Relaxed surfaces of TaHfSe4 (P2/m)

Miller indices refer to the conventional cell with roughly a = 18.7 Å, b = 3.6 Å, c = 6.2 Å, beta = 89.8°. A slab's termination, or an adsorbate's site, needn't be the most stable one. Unless it was free, the lattice is the bulk crystal's, which may come from another functional.

A (001) slab (6 Hf, 24 Se and 6 Ta atoms), relaxed in r2SCAN+rVV10:
36
Lattice="3.6139 0 0 0 18.7776 0 0 0 24.6423" pbc="T T F"
Se 0 1.952 7.493
Se 1.807 17.773 7.54
Se 1.807 4.972 7.556
Se 0 8.27 7.588
Se 1.807 11.535 7.651
Se 0 14.769 7.692
Ta 1.807 2.795 9.138
Hf 0 6.076 9.127
Hf 1.807 9.35 9.194
Ta 1.807 15.904 9.234
Ta 0 18.738 9.183
Hf 0 12.626 9.258
Se 0 3.926 10.682
Se 1.807 7.162 10.735
Se 1.807 0.923 10.82
Se 0 10.428 10.797
Se 1.807 13.73 10.825
Se 0 16.749 10.872
Se 0 1.909 13.77
Se 1.807 4.928 13.817
Se 0 8.229 13.846
Se 1.807 17.735 13.822
Se 1.807 11.495 13.907
Se 0 14.732 13.961
Ta 1.807 2.753 15.408
Hf 0 6.031 15.384
Hf 1.807 9.308 15.448
Hf 0 12.582 15.515
Ta 1.807 15.863 15.505
Ta 0 18.698 15.459
Se 0 3.889 16.95
Se 1.807 7.122 16.991
Se 1.807 0.885 17.103
Se 0 10.388 17.055
Se 1.807 13.686 17.086
Se 0 16.706 17.149
